Relaxed point defects in La2CuLiO2Se2 (P-4m2)

Each is one defect in a periodic cell, named by the atoms that it adds and removes. Nearby atoms may have rearranged, and its site needn't be the most stable one. Unless it was free, the lattice is the bulk crystal's, which may come from another functional.

Se in place of one Li atom (Cu8La16Li7O16Se17, charge +1), relaxed in r2SCAN:
64
Lattice="-8.1514 -8.1514 0 8.1514 -8.1514 0 0 -8.1514 8.8744" pbc="T T T"
O -2.032 -14.271 0.026
O -4.074 -12.21 0.003
O -6.101 -10.181 0.002
O -2.034 -10.196 0.026
O 6.119 -10.182 0.026
O -8.143 -8.15 0.006
O 4.069 -8.151 0.005
O -4.094 -8.149 0.01
O -6.101 -6.119 0.002
O -2.034 -6.104 0.028
O -4.075 -4.091 0.002
La 0.03 -14.262 1.222
La 0.017 -10.181 1.204
La 4.036 -10.218 1.201
La 0.017 -6.12 1.203
La 4.036 -6.084 1.2
La 0.03 -2.039 1.222
La -4.081 -10.17 1.263
La -4.081 -6.129 1.264
Se -2.183 -16.302 2.806
Se -6.086 -12.246 2.937
Se 2.065 -12.205 2.936
Se 2.033 -8.15 2.94
Se 2.094 -16.301 2.964
Se -2.028 -12.213 2.951
Se 6.123 -12.239 2.951
Se -2.004 -8.15 2.951
Li 0.037 -12.097 4.34
Li 0.037 -4.203 4.341
Cu 2.094 -14.255 4.394
Cu -2.042 -14.153 4.416
Li -4.077 -12.205 4.437
Li 4.075 -12.246 4.437
Cu 6.117 -10.301 4.42
Cu -6.06 -10.196 4.394
Cu 2.053 -10.172 4.431
Li 0.018 -8.151 4.425
Li 4.024 -8.15 4.445
Li -4.046 -8.15 4.425
Cu 2.052 -6.129 4.431
Cu -2.022 -10.164 4.454
Cu -2.021 -6.135 4.452
Se -0.796 -16.299 4.91
Se 0.076 -18.552 5.877
Se -4.052 -14.257 5.885
Se 4.102 -14.263 5.903
Se 0.076 -14.053 5.877
Se -4.049 -10.189 5.905
Se 0.026 -10.177 5.904
Se 4.102 -10.194 5.884
Se 0.026 -6.125 5.904
La 2.068 -20.417 7.648
La 2.082 -16.302 7.623
La 2.068 -12.188 7.65
La -2.032 -20.397 7.682
La -6.115 -16.301 7.654
La -2.072 -16.301 7.724
La 6.128 -16.302 7.662
La -2.031 -12.208 7.682
O 2.042 -18.344 8.824
O 0.026 -16.303 8.823
O 2.042 -14.261 8.825
O 0.017 -20.384 8.872
O 0.017 -12.22 8.872

Se in place of one Li atom (Cu8La16Li7O16Se17, charge +3), relaxed in r2SCAN:
64
Lattice="-8.1514 -8.1514 0 8.1514 -8.1514 0 0 -8.1514 8.8744" pbc="T T T"
O 0.001 -16.303 0.02
O -6.096 -10.191 0.006
O 6.097 -10.191 0.007
O -4.086 -8.151 0.049
O -6.096 -6.11 0.006
O 6.096 -6.112 0.006
O 4.082 -8.151 0.065
La 0.002 -14.213 1.159
La -4.038 -10.22 1.224
La 0.001 -10.193 1.208
La 4.037 -10.226 1.227
La -4.039 -6.081 1.223
La 0.001 -6.108 1.209
La 4.038 -6.076 1.228
La 0.003 -2.089 1.16
Se -2.136 -16.302 2.896
Se 2.132 -16.302 2.92
Se -2.029 -12.266 2.976
Se 2.028 -12.268 2.975
Se -6.123 -12.183 2.974
Se 6.122 -12.187 2.975
Se -2.054 -8.151 2.963
Se 2.042 -8.151 2.959
Cu -1.987 -18.292 4.439
Cu 1.979 -18.294 4.449
Se -0.011 -16.29 4.402
Cu -6.115 -14.261 4.439
Cu -1.989 -14.312 4.438
Cu 1.985 -14.304 4.448
Cu 6.102 -14.263 4.443
Li -4.075 -12.226 4.43
Li 4.077 -12.226 4.43
Li 0 -12.14 4.384
Cu -2.05 -10.188 4.444
Cu 2.036 -10.189 4.441
Li -0.002 -8.151 4.439
Li 0.001 -4.16 4.386
Li -3.99 -8.151 4.5
Li 3.988 -8.151 4.49
Se -4.038 -14.27 5.883
Se 4.036 -14.269 5.891
Se -4.116 -10.183 5.891
Se -0.004 -10.195 5.904
Se 4.113 -10.182 5.883
Se -0.003 -6.107 5.904
Se -0.006 -18.433 5.96
Se -0.005 -14.168 5.959
La -2.064 -20.415 7.64
La 2.071 -20.416 7.64
La -2.066 -12.189 7.64
La 2.072 -12.188 7.64
La -6.109 -16.301 7.66
La -2.077 -16.302 7.708
La 2.09 -16.302 7.712
La 6.118 -16.303 7.666
O 0 -20.369 8.81
O 0.001 -12.236 8.809
O -2.036 -18.357 8.863
O 2.04 -18.359 8.863
O 0.003 -16.302 8.858
O -2.036 -14.247 8.864
O 2.041 -14.245 8.863
O -4.074 -12.229 8.867
O 4.078 -12.223 8.868

Se in place of one Li atom (Cu8La16Li7O16Se17, charge -1), relaxed in r2SCAN:
64
Lattice="-8.1514 -8.1514 0 8.1514 -8.1514 0 0 -8.1514 8.8744" pbc="T T T"
O -2.035 -14.272 0.008
O 2.022 -14.272 0.005
O -0.006 -12.249 0.041
O 4.065 -12.23 0.003
O -2.039 -10.197 0.011
O 2.027 -10.195 0.009
O 6.117 -10.181 0.009
O 0 -8.15 0.049
O 4.081 -8.15 -0.001
O 8.144 -8.151 0.007
O -2.039 -6.104 0.012
O 2.027 -6.107 0.009
O -0.006 -4.054 0.041
O 4.066 -4.072 0.003
O 2.022 -2.03 0.006
La -4.093 -10.172 1.232
La -0.006 -10.194 1.23
La 4.076 -10.177 1.234
La -4.093 -6.13 1.233
La -0.006 -6.107 1.233
La 4.076 -6.125 1.236
La -0.007 -14.293 1.266
La -0.006 -2.01 1.265
Se -2.132 -16.303 2.863
Se 2.117 -16.301 2.876
Se -6.092 -12.282 2.924
Se 6.074 -12.28 2.921
Se -2.078 -12.171 2.919
Se 2.062 -12.167 2.921
Se -2.045 -8.15 2.958
Se 2.025 -8.15 2.962
Cu -2.09 -14.238 4.326
Cu 2.081 -14.224 4.325
Li -0.007 -11.994 4.261
Cu -6.074 -10.226 4.329
Cu 6.064 -10.216 4.329
Li -0.008 -4.301 4.267
Li -4.051 -16.302 4.424
Li 4.045 -16.302 4.425
Li -4.079 -12.227 4.442
Li 4.072 -12.225 4.442
Li -0.009 -8.15 4.41
Cu -6.095 -14.297 4.461
Cu 6.079 -14.294 4.454
Cu -2.072 -10.159 4.453
Cu 2.056 -10.155 4.461
Se -0.018 -16.294 5.537
Se -0.007 -18.82 5.826
Se -0.005 -13.774 5.822
Se -4.056 -14.264 5.896
Se 4.044 -14.265 5.898
Se -4.107 -10.188 5.897
Se 4.095 -10.188 5.897
Se -0.008 -10.13 5.901
Se -0.009 -6.17 5.902
La -2.039 -20.397 7.68
La 2.032 -20.392 7.673
La -6.127 -16.303 7.654
La -2.036 -16.303 7.698
La 2.033 -16.304 7.676
La 6.115 -16.303 7.666
La -2.04 -12.207 7.681
La 2.033 -12.212 7.674
O -4.11 -16.302 8.854

Se in place of one Li atom (Cu8La16Li7O16Se17, charge -3), relaxed in r2SCAN:
64
Lattice="-8.1514 -8.1514 0 8.1514 -8.1514 0 0 -8.1514 8.8744" pbc="T T T"
O -4.061 -12.176 0.018
O -2.023 -10.197 0.046
O -4.087 -8.151 0.036
O -2.023 -6.103 0.047
O -4.06 -4.124 0.019
O 2.028 -14.317 0.101
O -0.008 -12.283 0.103
O -6.123 -10.135 0.1
O -0.009 -4.018 0.104
La 4.024 -10.154 1.093
La 4.024 -6.145 1.093
La 0.029 -10.194 1.202
La 0.031 -6.107 1.202
La -0.069 -14.319 1.284
La -4.069 -10.17 1.271
La -4.07 -6.131 1.268
La -0.069 -1.982 1.286
Se 5.849 -8.151 2.138
Se -6.084 -12.268 2.92
Se 2.068 -12.182 2.921
Se 2.075 -8.151 2.936
Se -2.004 -8.15 2.947
Se 2.065 -16.301 3.019
Se -2.026 -12.27 3.007
Se 6.125 -12.183 3.006
Li -3.591 -16.302 4.353
Cu 2.042 -14.239 4.43
Li -4.083 -12.264 4.438
Li 4.069 -12.188 4.438
Li 0.068 -12.087 4.404
Cu -6.112 -10.209 4.428
Cu -2.016 -10.186 4.43
Cu 2.068 -10.147 4.415
Li 0.043 -8.15 4.387
Li -4.051 -8.15 4.431
Cu 2.066 -6.152 4.413
Cu -2.015 -6.115 4.431
Li 0.068 -4.213 4.404
Cu -1.888 -18.534 4.706
Cu -1.889 -14.071 4.706
Se -1.073 -16.303 4.904
Se 4.115 -14.235 5.859
Se -4.036 -10.216 5.859
Se 0.025 -10.09 5.887
Se 0.024 -6.21 5.886
Se -4.14 -14.234 5.952
Se 4.014 -10.219 5.953
Se 0.243 -18.809 6.072
Se 0.243 -13.793 6.073
La 1.91 -16.301 7.448
La -1.998 -20.362 7.643
La -1.998 -12.244 7.642
La 2.045 -20.481 7.704
La -6.111 -16.3 7.678
La -2.03 -16.301 7.656
La 6.09 -16.302 7.659
La 2.043 -12.126 7.702
O 3.903 -16.302 8.574
O 6.105 -14.211 8.738
O -2.046 -10.243 8.738
O 1.995 -18.354 8.818
O 0.01 -16.302 8.844
O 1.995 -14.25 8.819
O 0.019 -8.151 8.84

Se in place of one Li atom (Cu8La16Li7O16Se17, charge -2, atomic moments summing to 0.7 μB), relaxed in r2SCAN:
64
Lattice="-8.1514 -8.1514 0 8.1514 -8.1514 0 0 -8.1514 8.8744" pbc="T T T"
O -4.056 -12.179 0.009
O -2.012 -10.183 0.015
O -2.012 -6.117 0.015
O -4.056 -4.122 0.009
O 2.043 -14.308 0.067
O 0.002 -12.274 0.088
O -6.109 -10.142 0.068
O 0.002 -4.027 0.088
La 4.038 -10.197 1.13
La 4.038 -6.103 1.129
La -4.054 -10.158 1.244
La 0.024 -10.189 1.206
La -4.054 -6.142 1.245
La 0.024 -6.111 1.205
La -0.037 -14.307 1.263
La -0.037 -1.993 1.263
Se 5.865 -8.149 2.206
Se -6.09 -12.241 2.933
Se 2.06 -12.212 2.933
Se 2.076 -8.15 2.946
Se 2.08 -16.301 2.987
Se -2.021 -12.274 3.009
Se 6.13 -12.179 3.01
Se -1.998 -8.15 2.957
Cu 2.035 -18.326 4.44
Li -3.793 -16.302 4.374
Cu 2.034 -14.277 4.442
Li -4.088 -12.235 4.435
Li 0.067 -12.157 4.43
Li 4.062 -12.218 4.436
Cu -2.013 -10.195 4.436
Cu 2.06 -10.172 4.401
Li -4.052 -8.15 4.425
Li 0.044 -8.15 4.403
Cu -2.013 -6.107 4.438
Cu 2.059 -6.129 4.401
Li 0.068 -4.144 4.43
Se -1.199 -16.305 4.601
Cu -1.951 -18.589 4.781
Cu -1.949 -14.018 4.781
Se -4.138 -14.227 5.945
Se 4.11 -14.249 5.875
Se -4.04 -10.203 5.874
Se 4.012 -10.226 5.946
Se 0.031 -10.13 5.884
Se 0.032 -6.171 5.885
Se 0.202 -18.662 6.092
Se 0.202 -13.941 6.093
La 1.995 -16.301 7.535
La -1.995 -20.371 7.647
La -2 -16.301 7.608
La 6.111 -16.302 7.637
La -1.994 -12.232 7.648
La 2.043 -20.452 7.684
La -6.102 -16.302 7.662
La 2.042 -12.15 7.685
O 3.98 -16.302 8.679
O 2.021 -18.354 8.841
O 0.016 -16.302 8.845
O 2.02 -14.248 8.841
O 6.113 -14.228 8.765
O -2.038 -10.224 8.767
O 0.022 -8.15 8.832
O -4.048 -16.301 8.861

Se in place of one La atom (Cu8La15Li8O16Se17, charge +1), loosely relaxed in r2SCAN:
64
Lattice="-8.1514 -8.1514 0 8.1514 -8.1514 0 0 -8.1514 8.8744" pbc="T T T"
O -1.994 -10.226 0.003
O 2.003 -10.225 0.002
O -4.112 -8.111 -0.001
O -4.113 -4.114 -0.001
O -1.99 -2.001 0.003
O 0.001 -8.17 0.068
O -2.054 -6.112 0.076
O 2.06 -6.112 0.075
O 0.001 -4.055 0.07
Se 0.001 -14.262 0.617
La -4.078 -10.191 1.234
La 4.083 -10.184 1.233
La 0.002 -10.227 1.28
La -4.116 -6.113 1.282
La 0.004 -6.113 1.291
La 4.118 -6.112 1.277
La 0.004 -1.994 1.28
Se -2.066 -16.314 2.984
Se 2.073 -16.329 2.977
Se -6.106 -12.208 2.966
Se -2.065 -12.214 2.983
Se 2.073 -12.199 2.976
Se 6.107 -12.205 2.964
Se -2.046 -8.171 2.963
Se 2.046 -8.17 2.965
Li 0.001 -20.355 4.431
Cu -2.048 -18.311 4.445
Li -4.071 -16.313 4.447
Li 0.006 -16.244 4.385
Cu 2.053 -14.264 4.429
Li 0.007 -12.285 4.385
Li -4.071 -12.216 4.446
Li 4.072 -12.212 4.443
Cu -2.048 -10.217 4.441
Li -4.08 -8.165 4.443
Li 0.001 -8.172 4.428
Cu -2.042 -6.113 4.416
Cu 2.036 -6.113 4.419
Cu 2.047 -18.315 4.456
Cu -2.058 -14.264 4.46
Cu 2.048 -10.213 4.454
Se 0 -18.334 5.931
Se -4.105 -14.264 5.935
Se 0.007 -14.265 5.942
Se 4.103 -14.264 5.926
Se -4.073 -10.191 5.949
Se 0 -10.193 5.928
Se 4.079 -10.186 5.949
Se -0.002 -6.114 5.853
La -2.079 -20.331 7.567
La 2.091 -20.331 7.568
La 6.072 -16.351 7.571
La -6.059 -16.348 7.569
La -2.009 -16.277 7.696
La 2.022 -16.277 7.7
La 2.021 -12.251 7.7
La -2.008 -12.248 7.697
O 0.003 -24.192 8.856
O -1.782 -22.415 8.854
O 1.782 -22.416 8.862
O 0.002 -20.639 8.856
O -4.034 -20.415 8.871
O 4.116 -16.263 8.871
O 2.001 -10.151 8.873

Se in place of one La atom (Cu8La15Li8O16Se17, charge -1), loosely relaxed in r2SCAN:
64
Lattice="-8.1514 -8.1514 0 8.1514 -8.1514 0 0 -8.1514 8.8744" pbc="T T T"
O 4.074 -12.227 0.023
O -2.054 -10.188 0.014
O 2.036 -10.186 0.03
O -4.077 -8.169 0.011
O 8.111 -8.15 0.016
O 4.082 -8.142 0.005
O 6.113 -6.154 0.021
O 4.085 -4.1 0.016
O -2.029 -2.032 0.004
O 2.011 -2.03 0.02
O -0.01 -8.155 0.053
O -2.046 -6.119 0.055
O 2.037 -6.121 0.065
O -0.011 -4.074 0.056
Se -0.088 -14.351 0.319
La -4.084 -10.195 1.259
La -0.01 -10.241 1.276
La 4.066 -10.198 1.255
La -4.134 -6.123 1.278
La -0.012 -6.119 1.284
La 4.103 -6.121 1.291
La -0.01 -2.009 1.286
Se -2.097 -16.337 2.991
Se 2.074 -16.341 2.984
Se -6.122 -12.208 2.967
Se -2.1 -12.203 2.996
Se 2.08 -12.2 2.99
Se 6.096 -12.203 2.973
Se -2.06 -8.179 2.977
Se 2.039 -8.178 2.972
Li -0.008 -20.346 4.431
Li -0.008 -16.236 4.354
Cu -2.077 -14.271 4.448
Cu 2.059 -14.271 4.432
Li -0.007 -12.3 4.357
Li -0.007 -8.195 4.426
Cu -2.052 -6.119 4.383
Cu 2.031 -6.12 4.396
Cu -2.066 -18.311 4.462
Cu 2.04 -18.313 4.452
Li 4.063 -16.329 4.456
Li -4.097 -12.217 4.462
Li 4.073 -12.215 4.462
Cu -2.073 -10.227 4.468
Cu 2.049 -10.227 4.464
Li 4.064 -8.176 4.462
Se -0.015 -6.121 5.772
Se -0.01 -18.311 5.905
Se -4.1 -14.271 5.911
Se -0.005 -14.268 5.92
Se 4.087 -14.273 5.92
Se -0.009 -10.219 5.914
Se -4.096 -10.202 5.963
Se 4.064 -10.194 5.968
La -2.04 -20.336 7.647
La 6.055 -16.368 7.601
La -6.07 -16.309 7.647
La 2.031 -20.384 7.694
La -2.03 -16.295 7.693
La 2.016 -16.304 7.7
La -2.038 -12.253 7.694
La 2.025 -12.244 7.707
O -0.034 -20.274 8.845
O -6.014 -14.297 8.841

Se in place of one La atom (Cu8La15Li8O16Se17, charge -3), loosely relaxed in r2SCAN:
64
Lattice="-8.1514 -8.1514 0 8.1514 -8.1514 0 0 -8.1514 8.8744" pbc="T T T"
O -2.013 -6.104 0.009
La 4.145 -6.079 1.118
La 0.032 -2.006 1.136
La -4.054 -10.159 1.203
La 0.008 -10.233 1.192
La 4.069 -10.218 1.156
La -4.139 -6.108 1.212
La 0.031 -6.103 1.191
Se -1.496 -14.598 2.716
Se 2.095 -16.335 2.912
Se -6.077 -12.222 2.929
Se 2.091 -12.183 2.907
Se -2.045 -11.834 2.938
Se 6.122 -8.842 2.948
Se 2.105 -8.127 2.931
Se 6.147 -12.262 3.007
Se -1.996 -8.084 2.979
Li 0.019 -16.187 4.285
Cu 2.092 -14.255 4.327
Li 0.029 -12.27 4.293
Li -3.985 -16.303 4.389
Li -8.072 -12.203 4.417
Li -4.039 -12.172 4.401
Li 4.065 -12.209 4.41
Cu -6.052 -10.157 4.378
Cu 2.095 -10.196 4.365
Li -4.07 -8.15 4.403
Li 0.074 -8.149 4.402
Cu -2.023 -6.11 4.449
Cu 2.066 -6.1 4.37
Cu -2.016 -10.023 4.553
Cu -1.999 -18.59 4.756
Cu -1.998 -14.15 4.947
Se 4.042 -14.255 5.835
Se 0.079 -10.208 5.843
Se 0.056 -6.104 5.849
Se 0.113 -18.296 5.893
Se -4.101 -14.241 5.9
Se -4.074 -10.171 5.918
Se 4.053 -10.176 5.935
Se 0.145 -14.226 5.971
La -1.969 -20.392 7.635
La 2.071 -16.305 7.639
La 6.172 -16.275 7.619
La 2.076 -12.198 7.62
La 1.981 -20.436 7.689
La -2.02 -16.287 7.672
La -6.157 -16.237 7.68
La -2.026 -12.224 7.654
O 5.898 -14.253 8.545
O -0.007 -20.198 8.739
O -5.937 -14.265 8.743
O -0.006 -8.331 8.7
O -4.076 -20.327 8.844
O -6.062 -18.344 8.847
O -2.038 -18.277 8.84
O 2.058 -18.319 8.847
O 2.052 -14.249 8.827
O 0.026 -12.234 8.848
O -2.047 -10.237 8.801
O -4.032 -16.295 8.871
O 0.022 -16.282 8.867
O 4.074 -16.324 8.858
O -4.044 -12.228 8.858

Se in place of one La atom (Cu8La15Li8O16Se17, charge -5), loosely relaxed in r2SCAN:
64
Lattice="-8.1514 -8.1514 0 8.1514 -8.1514 0 0 -8.1514 8.8744" pbc="T T T"
O -6.11 -10.213 0.026
O 2.043 -10.181 0.03
O 0.009 -8.155 0.048
O 0.009 -4.088 0.043
O -4.03 -12.217 0.056
O 4.122 -8.173 0.061
O 2.096 -6.12 0.118
La -0.03 -10.295 1.221
La 4.083 -10.245 1.211
La -4.071 -10.144 1.205
La -4.131 -6.12 1.181
La -0.029 -1.952 1.22
La 0.028 -6.12 1.26
La 4.431 -6.117 1.267
Se -0.719 -14.259 2.341
Se 2.165 -16.386 2.927
Se 2.168 -12.157 2.931
Se 6.146 -12.353 2.985
Se -6.138 -12.228 2.971
Se 2.018 -8.165 2.973
Se -2.004 -8.035 2.986
Se -2.313 -11.611 3.062
Se 5.849 -8.765 3.059
Li -0.11 -15.979 4.014
Li -0.118 -12.548 4.028
Cu -2.157 -14.279 4.223
Cu 2.079 -14.27 4.35
Cu 2.03 -18.317 4.415
Li -8.128 -12.216 4.44
Li 4.081 -12.238 4.433
Cu 2.034 -10.225 4.416
Li -4.074 -8.155 4.431
Li 0.024 -8.175 4.439
Cu 2.068 -6.12 4.393
Cu 6.129 -14.27 4.522
Li -4.15 -12.11 4.476
Li 4.006 -8.281 4.476
Cu 6.044 -10.474 4.685
Cu -2.109 -9.91 4.695
Se -3.959 -14.271 5.769
Se 0.025 -18.29 5.859
Se 4.028 -14.273 5.864
Se 0.027 -10.253 5.859
Se 0.067 -6.121 5.882
Se 0.146 -14.274 6.014
Se 3.989 -10.262 6.026
Se -4.168 -10.129 6.031
La -1.996 -20.376 7.598
La -1.981 -16.298 7.64
La 6.156 -16.318 7.605
La -1.983 -12.246 7.642
La 1.983 -20.407 7.666
La -6.169 -16.285 7.67
La 2.089 -16.275 7.757
La 2.089 -12.27 7.754
O 5.892 -14.271 8.439
O -0.012 -20.179 8.668
O -5.913 -14.27 8.659
O -0.012 -8.363 8.674
O -2.035 -18.282 8.831
O -4.027 -16.288 8.823
O -4.028 -12.254 8.825
O -2.035 -10.263 8.834
O -2.006 -14.271 8.86

Se in place of one La atom (Cu8La15Li8O16Se17, charge -2, atomic moments summing to 0.8 μB), loosely relaxed in r2SCAN:
64
Lattice="-8.1514 -8.1514 0 8.1514 -8.1514 0 0 -8.1514 8.8744" pbc="T T T"
O -4.071 -12.187 0.008
O -2.042 -10.139 0.004
O 4.079 -8.177 0.009
O -2.016 -6.112 0.009
La 4.166 -6.096 1.137
La -4.068 -10.161 1.215
La 0.012 -10.24 1.186
La 4.059 -10.229 1.161
La -4.142 -6.117 1.199
La 0.03 -6.111 1.197
La 0.024 -2.014 1.151
Se -1.203 -14.666 2.478
Se 2.1 -16.351 2.933
Se -6.088 -12.223 2.932
Se 2.087 -12.189 2.916
Se 2.082 -8.133 2.935
Se -2.084 -16.872 2.985
Se 6.141 -12.232 3.002
Se -2.007 -8.104 2.986
Se -2.069 -11.906 3.054
Li 0.041 -16.226 4.331
Cu 2.079 -14.268 4.349
Li -8.078 -12.212 4.422
Li 0.093 -12.207 4.356
Li 4.061 -12.217 4.415
Li -4.121 -12.143 4.446
Cu -6.059 -10.163 4.394
Cu 2.083 -10.198 4.371
Li 4.073 -8.187 4.438
Li -4.077 -8.144 4.424
Li 0.067 -8.142 4.41
Cu 2.073 -6.102 4.384
Cu 6.123 -14.252 4.455
Cu -1.981 -13.914 4.573
Cu -2.026 -10.009 4.554
Cu -1.992 -18.583 4.719
Se -3.999 -14.253 5.813
Se 4.039 -14.253 5.845
Se 0.102 -18.303 5.901
Se 0.07 -14.226 5.924
Se -4.08 -10.161 5.942
Se 0.075 -10.186 5.869
Se 4.064 -10.184 5.926
Se 0.059 -6.105 5.858
La -1.984 -20.385 7.637
La 6.161 -16.288 7.62
La 1.984 -20.424 7.685
La -6.16 -16.264 7.688
La -2.022 -16.298 7.675
La 2.075 -16.304 7.662
La -2.026 -12.229 7.657
La 2.083 -12.213 7.652
O 5.879 -14.255 8.522
O -0.011 -20.199 8.73
O -5.915 -14.27 8.693
O -0.015 -8.34 8.711
O 2.064 -14.257 8.849
O -2.049 -10.244 8.834
O -6.072 -18.358 8.865
O 2.055 -18.32 8.858
O -4.037 -16.309 8.869
O 0.019 -16.285 8.867
O -4.046 -12.233 8.853
O 0.024 -12.241 8.85

Se in place of one La atom (Cu8La15Li8O16Se17, charge -4, atomic moments summing to 0.7 μB), loosely relaxed in r2SCAN:
64
Lattice="-8.1514 -8.1514 0 8.1514 -8.1514 0 0 -8.1514 8.8744" pbc="T T T"
O -4.054 -12.209 0.034
O 2.049 -10.179 0.006
O 4.097 -8.18 0.034
O 0.012 -8.143 0.016
O 0.011 -4.095 0.016
O 2.048 -2.059 0.007
O 2.09 -6.119 0.062
La -0.021 -10.249 1.198
La 4.08 -10.24 1.198
La -4.071 -10.148 1.196
La -4.142 -6.119 1.189
La 0.025 -6.12 1.231
La 4.311 -6.119 1.236
La -0.022 -1.989 1.199
Se -0.954 -14.265 2.456
Se 2.113 -16.357 2.923
Se 2.111 -12.185 2.922
Se 6.137 -12.337 2.989
Se -6.102 -12.235 2.959
Se -2.191 -11.654 2.982
Se 5.959 -8.73 2.986
Se 2.048 -8.16 2.958
Se -2.014 -8.05 2.989
Li -0.062 -16.105 4.171
Li -0.065 -12.438 4.172
Cu 2.075 -14.271 4.366
Li -8.111 -12.22 4.427
Li 4.065 -12.237 4.419
Li -4.08 -12.145 4.434
Cu -6.095 -10.168 4.397
Cu 2.054 -10.225 4.397
Li -4.085 -8.152 4.42
Li 0.04 -8.17 4.427
Li 4.067 -8.247 4.435
Cu 2.06 -6.122 4.388
Cu -2.07 -14.281 4.521
Cu 6.121 -14.27 4.503
Cu 6.084 -10.444 4.646
Cu -2.065 -9.945 4.646
Se -4.012 -14.271 5.819
Se 0.047 -18.294 5.859
Se 4.024 -14.27 5.862
Se 0.047 -10.248 5.86
Se 0.056 -6.119 5.875
Se 0.107 -14.272 5.999
Se -4.127 -10.156 5.974
Se 4.021 -10.235 5.976
La -1.995 -20.386 7.617
La -2.01 -16.292 7.644
La 6.156 -16.308 7.618
La -2.01 -12.249 7.645
La 1.972 -20.421 7.679
La -6.181 -16.272 7.679
La 2.082 -16.291 7.707
La 2.082 -12.249 7.707
O 5.884 -14.271 8.491
O -0.023 -20.192 8.711
O -5.935 -14.271 8.69
O -0.023 -8.35 8.712
O -2.046 -18.275 8.818
O -4.045 -16.295 8.839
O -4.045 -12.246 8.84
O -2.046 -10.266 8.822
O -2.018 -14.27 8.869

Se in place of one Cu atom (Cu7La16Li8O16Se17, charge +3), loosely relaxed in r2SCAN:
64
Lattice="-8.1514 -8.1514 0 8.1514 -8.1514 0 0 -8.1514 8.8744" pbc="T T T"
O 0.007 -16.306 0.029
O 0.004 -12.224 0.033
O 4.071 -12.223 0.032
O -6.114 -10.184 0.036
O -2.04 -10.188 0.005
O 2.041 -10.191 0.039
O 6.114 -10.188 0.005
O -4.082 -8.156 0.036
O 2.039 -14.267 0.063
La -0.043 -14.266 1.194
La -4.056 -10.23 1.221
La -0.02 -10.151 1.214
La 4.103 -10.153 1.218
La -4.03 -6.112 1.197
La 0.009 -6.113 1.179
La 4.063 -6.109 1.175
La -0.021 -2.074 1.218
Se -2.066 -16.309 2.939
Se -2.065 -12.217 2.939
Se 6.139 -12.219 2.941
Se -2.013 -8.16 2.942
Se -6.12 -12.241 2.957
Se 2.034 -8.14 2.958
Se 2.04 -16.483 3.065
Se 2.039 -12.048 3.07
Cu -2.042 -18.34 4.447
Li -0.12 -16.446 4.423
Cu -2.159 -14.263 4.366
Li -8.147 -12.22 4.428
Li -4.085 -12.218 4.426
Li -0.126 -12.081 4.427
Li 4.198 -12.102 4.432
Cu -2.044 -10.187 4.449
Li -3.959 -8.276 4.431
Li 0.005 -8.157 4.428
Li 4.067 -8.159 4.428
Cu -1.938 -6.113 4.375
Cu 2.031 -6.113 4.435
Se 1.996 -14.254 4.52
Cu -6.117 -10.285 4.486
Cu 2.035 -10.092 4.493
Se -0.197 -14.264 5.787
Se 4.263 -14.264 5.802
Se -0.01 -18.368 5.926
Se -4.089 -14.263 5.881
Se -4.07 -10.216 5.924
Se -0.009 -10.16 5.927
Se 4.084 -10.163 5.924
Se 0.011 -6.113 5.881
La 2.038 -20.387 7.696
La -1.994 -20.35 7.659
La 2.046 -16.353 7.68
La -6.11 -16.294 7.689
La -2.077 -16.336 7.664
La 6.159 -16.333 7.657
La -2.071 -12.19 7.667
La 2.045 -12.175 7.679
O -0.005 -16.3 8.832
O 4.083 -16.299 8.84
O -2.036 -14.264 8.83
O 2.037 -14.264 8.796
O 6.12 -14.266 8.828
O -0.003 -12.228 8.835
O 4.082 -12.228 8.835

Li in place of one O atom (Cu8La16Li9O15Se16, charge +1), loosely relaxed in r2SCAN:
64
Lattice="-8.1514 -8.1514 0 8.1514 -8.1514 0 0 -8.1514 8.8744" pbc="T T T"
O -0.003 -16.271 0.018
O -0.002 -12.256 0.018
O -4.103 -12.212 0.017
O -6.14 -10.178 0.026
O -2.07 -10.17 0.014
O 2.013 -10.198 0.026
O 6.08 -10.206 0.015
O -0.033 -8.153 0.015
O 4.048 -8.163 0.018
O 2.007 -6.112 0.02
O 6.076 -6.112 0.004
O -0.034 -4.072 0.016
La 4.043 -10.236 1.213
La -4.108 -10.137 1.211
La -0.051 -6.113 1.219
La 4.044 -6.111 1.248
La -0.09 -14.264 1.284
La -0.025 -10.203 1.252
La -0.026 -2.022 1.251
La -4.026 -6.111 1.661
Se -6.161 -12.199 2.947
Se 1.991 -8.176 2.949
Se -2.06 -16.317 2.955
Se 2.018 -16.277 2.962
Se 2.017 -12.25 2.963
Se -2.06 -12.21 2.954
Se 6.077 -12.214 3.001
Se -2.074 -8.161 3
Cu 2.009 -18.332 4.442
Li -0.023 -16.294 4.442
Cu -2.012 -14.263 4.408
Li -4.111 -12.176 4.396
Li -0.025 -12.233 4.443
Cu 2.007 -10.194 4.444
Li 4.041 -8.199 4.397
Cu 1.931 -6.111 4.361
Cu -2.071 -18.312 4.47
Li 4.04 -16.34 4.495
Cu 2.011 -14.263 4.478
Cu 6.117 -14.263 4.479
Li 4.04 -12.187 4.496
Li 8.131 -12.228 4.454
Cu -2.072 -10.214 4.469
Li -0.021 -8.147 4.454
Se -4.127 -14.262 5.742
Se -0.028 -18.327 5.911
Se -0.028 -14.264 5.92
Se 4.052 -14.264 5.912
Se -4.108 -10.203 5.932
Se -0.03 -10.199 5.911
Se 4.043 -10.173 5.931
Se -0.006 -6.111 5.939
La 1.983 -20.294 7.594
La -6.171 -16.386 7.593
La -2.02 -16.336 7.647
La -2.022 -12.193 7.648
La -2.062 -20.382 7.675
La 2.024 -16.298 7.675
La 6.089 -16.296 7.676
La 2.023 -12.229 7.675
Li -4.063 -14.27 8.048
O -4.158 -16.139 8.83
O -4.157 -12.391 8.834
O -2.142 -14.265 8.851
